Relaxed structures: Fm-3m Al(100) on Cmcm CrB(010)

10 cells of Al(100) on 9 of CrB(010), with [021] along [001]; the film is strained by −2.0% and −2.2% in the plane and +2.5% along its normal. The learned potential PET-MAD placed the film on the substrate, for up to three pairs of terminations. DFT then relaxed up to 6 Å on each side of the interface, with the rest of the substrate held and the rest of the film rigid, and the same atoms of each slab alone.

The interface (Al60B54Cr54), relaxed in r2SCAN+rVV10:
168
Lattice="8.6958 0 0 0 8.714 0 0 0 35.84" pbc="T T F"
Cr 2.173 2.903 6.819
Cr 5.072 2.903 6.819
Cr 7.97 2.903 6.819
Cr 2.173 5.808 6.819
Cr 5.072 5.808 6.819
Cr 7.97 5.808 6.819
Cr 2.173 8.712 6.819
Cr 5.072 8.712 6.819
Cr 7.97 8.712 6.819
B 0.725 1.45 7.249
B 3.624 1.45 7.249
B 6.522 1.45 7.249
B 0.725 4.355 7.249
B 3.624 4.355 7.249
B 6.522 4.355 7.249
B 0.725 7.259 7.249
B 3.624 7.259 7.249
B 6.522 7.259 7.249
B 2.174 1.452 8.334
B 5.072 1.452 8.334
B 7.971 1.452 8.334
B 2.174 4.357 8.334
B 5.072 4.357 8.334
B 7.971 4.357 8.334
B 2.174 7.261 8.334
B 5.072 7.261 8.334
B 7.971 7.261 8.334
Cr 0.726 0.002 8.98
Cr 3.624 0.002 8.98
Cr 6.523 0.002 8.98
Cr 0.726 2.907 8.98
Cr 3.624 2.907 8.98
Cr 6.523 2.907 8.98
Cr 0.726 5.811 8.98
Cr 3.624 5.811 8.98
Cr 6.523 5.811 8.98
Cr 2.175 1.453 10.584
Cr 5.074 1.453 10.584
Cr 7.972 1.453 10.584
Cr 2.175 4.357 10.584
Cr 5.074 4.357 10.584
Cr 7.972 4.357 10.584
Cr 2.175 7.262 10.584
Cr 5.074 7.262 10.584
Cr 7.972 7.262 10.584
B 0.725 0 11.206
B 3.623 0 11.206
B 6.522 0 11.206
B 0.725 2.905 11.206
B 3.623 2.905 11.206
B 6.522 2.905 11.206
B 0.725 5.809 11.206
B 3.623 5.809 11.206
B 6.522 5.809 11.206
B 2.174 0 12.223
B 5.073 0 12.223
B 7.971 0 12.223
B 2.174 2.905 12.223
B 5.073 2.905 12.223
B 7.971 2.905 12.223
B 2.174 5.809 12.223
B 5.073 5.809 12.223
B 7.971 5.809 12.223
Cr 0.724 1.454 12.854
Cr 3.624 1.454 12.854
Cr 6.522 1.453 12.859
Cr 0.724 4.356 12.854
Cr 3.624 4.356 12.854
Cr 6.522 4.357 12.859
Cr 0.723 7.262 12.853
Cr 3.626 7.262 12.853
Cr 6.522 7.262 12.854
Cr 2.173 0.003 14.461
Cr 5.075 0.007 14.469
Cr 7.97 0.007 14.47
Cr 2.174 2.905 14.468
Cr 5.084 2.905 14.485
Cr 7.96 2.905 14.486
Cr 2.175 5.808 14.461
Cr 5.074 5.804 14.469
Cr 7.969 5.804 14.469
B 0.724 1.454 15.114
B 3.626 1.453 15.114
B 6.523 1.463 15.143
B 6.521 4.348 15.143
B 0.722 4.358 15.114
B 3.624 4.356 15.113
B 0.725 7.262 15.1
B 3.623 7.263 15.1
B 6.522 7.263 15.112
B 2.175 1.45 16.102
B 5.073 1.456 16.122
B 7.973 1.458 16.124
B 2.173 4.361 16.102
B 5.071 4.354 16.123
B 7.971 4.355 16.122
B 2.174 7.263 16.106
B 5.069 7.262 16.1
B 7.975 7.263 16.101
Cr 0.74 2.907 16.725
Cr 3.608 2.904 16.725
Cr 0.738 5.825 16.715
Cr 3.609 5.825 16.714
Cr 6.521 5.824 16.725
Cr 0.739 8.701 16.715
Cr 3.61 8.701 16.715
Cr 6.523 8.702 16.726
Cr 6.522 2.906 16.84
Al 4.909 1.32 18.369
Al 8.098 1.283 18.371
Al 2.149 1.473 18.399
Al 2.199 4.342 18.398
Al 4.943 4.53 18.367
Al 8.137 4.492 18.368
Al 7.956 7.238 18.4
Al 5.088 7.287 18.398
Al 2.175 7.265 18.458
Al 6.52 2.912 19.505
Al 2.995 0.315 20.768
Al 1.348 5.526 20.759
Al 3.919 6.456 20.773
Al 0.425 8.1 20.767
Al 2.173 2.921 20.852
Al 6.52 7.277 20.86
Al 5.557 1.09 21.015
Al 8.351 1.952 21.01
Al 4.693 3.889 21.01
Al 7.481 4.748 21.008
Al 7.389 0.281 22.916
Al 1.335 1.143 22.93
Al 3.885 2.055 22.916
Al 6.521 2.921 22.895
Al 0.459 3.789 22.914
Al 3.008 4.701 22.929
Al 5.652 5.561 22.915
Al 8.295 6.437 22.927
Al 2.171 7.278 22.885
Al 4.744 8.119 22.93
Al 3.042 0.307 24.924
Al 5.65 1.179 24.924
Al 8.259 2.05 24.924
Al 2.172 2.921 24.924
Al 4.781 3.793 24.924
Al 7.389 4.664 24.924
Al 1.302 5.536 24.924
Al 3.911 6.407 24.924
Al 6.52 7.278 24.924
Al 0.433 8.15 24.924
Al 7.386 0.306 26.976
Al 1.299 1.178 26.976
Al 3.908 2.049 26.976
Al 6.517 2.92 26.976
Al 0.429 3.792 26.976
Al 3.038 4.663 26.976
Al 5.647 5.535 26.976
Al 8.256 6.406 26.976
Al 2.169 7.277 26.976
Al 4.777 8.149 26.976
Al 3.039 0.306 29.037
Al 5.648 1.177 29.037
Al 8.256 2.048 29.037
Al 2.169 2.92 29.037
Al 4.778 3.791 29.037
Al 7.387 4.663 29.037
Al 1.3 5.534 29.037
Al 3.909 6.405 29.037
Al 6.517 7.277 29.037
Al 0.43 8.148 29.037

The strained slab of Fm-3m Al(100) alone (Al60), relaxed in r2SCAN+rVV10:
60
Lattice="8.6958 0 0 0 8.714 0 0 0 24" pbc="T T F"
Al 7.39 0.315 6.999
Al 1.303 1.187 6.999
Al 3.912 2.058 6.999
Al 6.52 2.93 6.999
Al 0.433 3.801 6.999
Al 3.042 4.672 6.999
Al 5.651 5.544 6.999
Al 8.259 6.415 6.999
Al 2.172 7.287 6.999
Al 4.781 8.158 6.999
Al 3.042 0.315 9.008
Al 5.651 1.187 9.008
Al 8.259 2.058 9.008
Al 2.172 2.93 9.008
Al 4.781 3.801 9.008
Al 7.39 4.672 9.008
Al 1.303 5.544 9.008
Al 3.912 6.415 9.008
Al 6.52 7.287 9.008
Al 0.433 8.158 9.008
Al 7.39 0.315 11.048
Al 1.303 1.187 11.048
Al 3.912 2.058 11.048
Al 6.521 2.929 11.048
Al 0.434 3.801 11.048
Al 3.042 4.672 11.048
Al 5.651 5.544 11.048
Al 8.26 6.415 11.048
Al 2.173 7.287 11.048
Al 4.782 8.158 11.048
Al 3.043 0.315 13.023
Al 5.651 1.187 13.023
Al 8.26 2.058 13.023
Al 2.173 2.929 13.023
Al 4.782 3.801 13.023
Al 7.391 4.672 13.023
Al 1.304 5.544 13.023
Al 3.912 6.415 13.023
Al 6.521 7.287 13.023
Al 0.434 8.158 13.023
Al 7.387 0.314 15.075
Al 1.3 1.186 15.075
Al 3.909 2.057 15.075
Al 6.518 2.929 15.075
Al 0.431 3.8 15.075
Al 3.039 4.671 15.075
Al 5.648 5.543 15.075
Al 8.257 6.414 15.075
Al 2.17 7.285 15.075
Al 4.779 8.157 15.075
Al 3.04 0.314 17.136
Al 5.649 1.185 17.136
Al 8.258 2.057 17.136
Al 2.171 2.928 17.136
Al 4.779 3.799 17.136
Al 7.388 4.671 17.136
Al 1.301 5.542 17.136
Al 3.91 6.413 17.136
Al 6.519 7.285 17.136
Al 0.431 8.156 17.136

The interface (Al60B54Cr54), relaxed in r2SCAN+rVV10:
168
Lattice="8.6958 0 0 0 8.714 0 0 0 35.84" pbc="T T F"
B 2.176 0 6.791
B 5.075 0 6.791
B 7.973 0 6.791
B 2.176 2.905 6.791
B 5.075 2.905 6.791
B 7.973 2.905 6.791
B 2.176 5.809 6.791
B 5.075 5.809 6.791
B 7.973 5.809 6.791
Cr 0.727 1.452 7.143
Cr 3.625 1.452 7.143
Cr 6.524 1.452 7.143
Cr 0.727 4.357 7.143
Cr 3.625 4.357 7.143
Cr 6.524 4.357 7.143
Cr 0.727 7.262 7.143
Cr 3.625 7.262 7.143
Cr 6.524 7.262 7.143
Cr 2.174 2.903 8.868
Cr 5.073 2.903 8.868
Cr 7.971 2.903 8.868
Cr 2.174 5.808 8.868
Cr 5.073 5.808 8.868
Cr 7.971 5.808 8.868
Cr 2.174 8.712 8.868
Cr 5.073 8.712 8.868
Cr 7.971 8.712 8.868
B 0.724 1.451 9.419
B 3.623 1.451 9.419
B 6.522 1.451 9.419
B 0.724 4.356 9.419
B 3.623 4.356 9.419
B 6.522 4.356 9.419
B 0.724 7.26 9.419
B 3.623 7.26 9.419
B 6.522 7.26 9.419
B 2.173 1.452 10.477
B 5.072 1.452 10.477
B 7.971 1.452 10.477
B 2.173 4.357 10.477
B 5.072 4.357 10.477
B 7.971 4.357 10.477
B 2.173 7.261 10.477
B 5.072 7.261 10.477
B 7.971 7.261 10.477
Cr 0.725 0 11.095
Cr 3.623 0 11.095
Cr 6.522 0 11.095
Cr 0.725 2.905 11.095
Cr 3.623 2.905 11.095
Cr 6.522 2.905 11.095
Cr 0.725 5.809 11.095
Cr 3.623 5.809 11.095
Cr 6.522 5.809 11.095
Cr 2.173 1.453 12.726
Cr 5.07 1.454 12.722
Cr 7.974 1.454 12.722
Cr 2.176 4.357 12.727
Cr 5.07 4.356 12.722
Cr 7.974 4.355 12.722
Cr 2.174 7.262 12.725
Cr 5.067 7.262 12.715
Cr 7.977 7.261 12.715
B 6.522 0.005 13.346
B 6.522 5.805 13.346
B 0.723 0.001 13.357
B 3.624 0.001 13.357
B 0.725 2.906 13.358
B 3.624 2.903 13.358
B 6.522 2.905 13.354
B 0.724 5.809 13.357
B 3.626 5.809 13.357
B 5.074 0.001 14.379
B 7.971 0 14.379
B 2.174 2.905 14.371
B 5.074 2.902 14.375
B 7.971 2.907 14.374
B 2.177 5.811 14.376
B 5.073 5.81 14.379
B 7.971 5.809 14.379
B 2.172 8.713 14.375
Cr 6.522 7.262 14.919
Cr 3.626 1.446 14.986
Cr 0.716 1.453 14.985
Cr 6.524 1.452 14.967
Cr 0.722 4.364 14.986
Cr 3.632 4.356 14.988
Cr 6.521 4.358 14.968
Cr 0.721 7.262 14.973
Cr 3.628 7.262 14.972
Cr 2.173 2.905 16.603
Cr 2.148 0.01 16.653
Cr 5.07 0.017 16.715
Cr 7.986 0.002 16.714
Cr 5.064 2.88 16.654
Cr 7.983 2.931 16.654
Cr 2.202 5.801 16.653
Cr 5.058 5.806 16.711
Cr 7.975 5.796 16.712
B 6.52 7.261 16.897
B 6.562 1.475 17.072
B 6.485 4.337 17.076
B 0.748 7.223 17.078
B 3.603 7.301 17.077
B 0.754 1.479 17.163
B 3.596 1.484 17.167
B 0.753 4.329 17.17
B 3.594 4.329 17.173
Al 3.2 0.119 18.894
Al 5.462 1.313 18.897
Al 8.102 1.898 18.897
Al 4.975 3.932 18.893
Al 7.605 4.509 18.895
Al 1.171 5.701 18.897
Al 3.786 6.198 18.9
Al 6.552 7.275 18.94
Al 0.589 8.342 18.898
Al 2.213 2.922 18.99
Al 7.388 0.293 20.931
Al 1.307 1.197 20.934
Al 3.91 2.024 20.943
Al 6.54 2.915 20.947
Al 0.477 3.803 20.935
Al 3.08 4.634 20.941
Al 5.693 5.538 20.928
Al 8.271 6.423 20.932
Al 2.193 7.271 20.946
Al 4.812 8.12 20.926
Al 3.069 0.297 22.962
Al 5.675 1.173 22.968
Al 8.277 2.035 22.963
Al 2.193 2.915 22.99
Al 4.807 3.795 22.964
Al 7.408 4.656 22.966
Al 1.317 5.532 22.962
Al 3.933 6.407 22.966
Al 6.541 7.271 22.997
Al 0.455 8.139 22.965
Al 7.411 0.301 24.969
Al 1.324 1.172 24.969
Al 3.933 2.044 24.969
Al 6.541 2.915 24.969
Al 0.454 3.786 24.969
Al 3.063 4.658 24.969
Al 5.672 5.529 24.969
Al 8.28 6.401 24.969
Al 2.193 7.272 24.969
Al 4.802 8.143 24.969
Al 3.06 0.3 27.02
Al 5.669 1.171 27.02
Al 8.277 2.043 27.02
Al 2.19 2.914 27.02
Al 4.799 3.785 27.02
Al 7.408 4.657 27.02
Al 1.321 5.528 27.02
Al 3.929 6.4 27.02
Al 6.538 7.271 27.02
Al 0.451 8.143 27.02
Al 7.408 0.299 29.081
Al 1.321 1.171 29.081
Al 3.93 2.042 29.081
Al 6.539 2.913 29.081
Al 0.452 3.785 29.081
Al 3.061 4.656 29.081
Al 5.669 5.528 29.081
Al 8.278 6.399 29.081
Al 2.191 7.27 29.081
Al 4.8 8.142 29.081
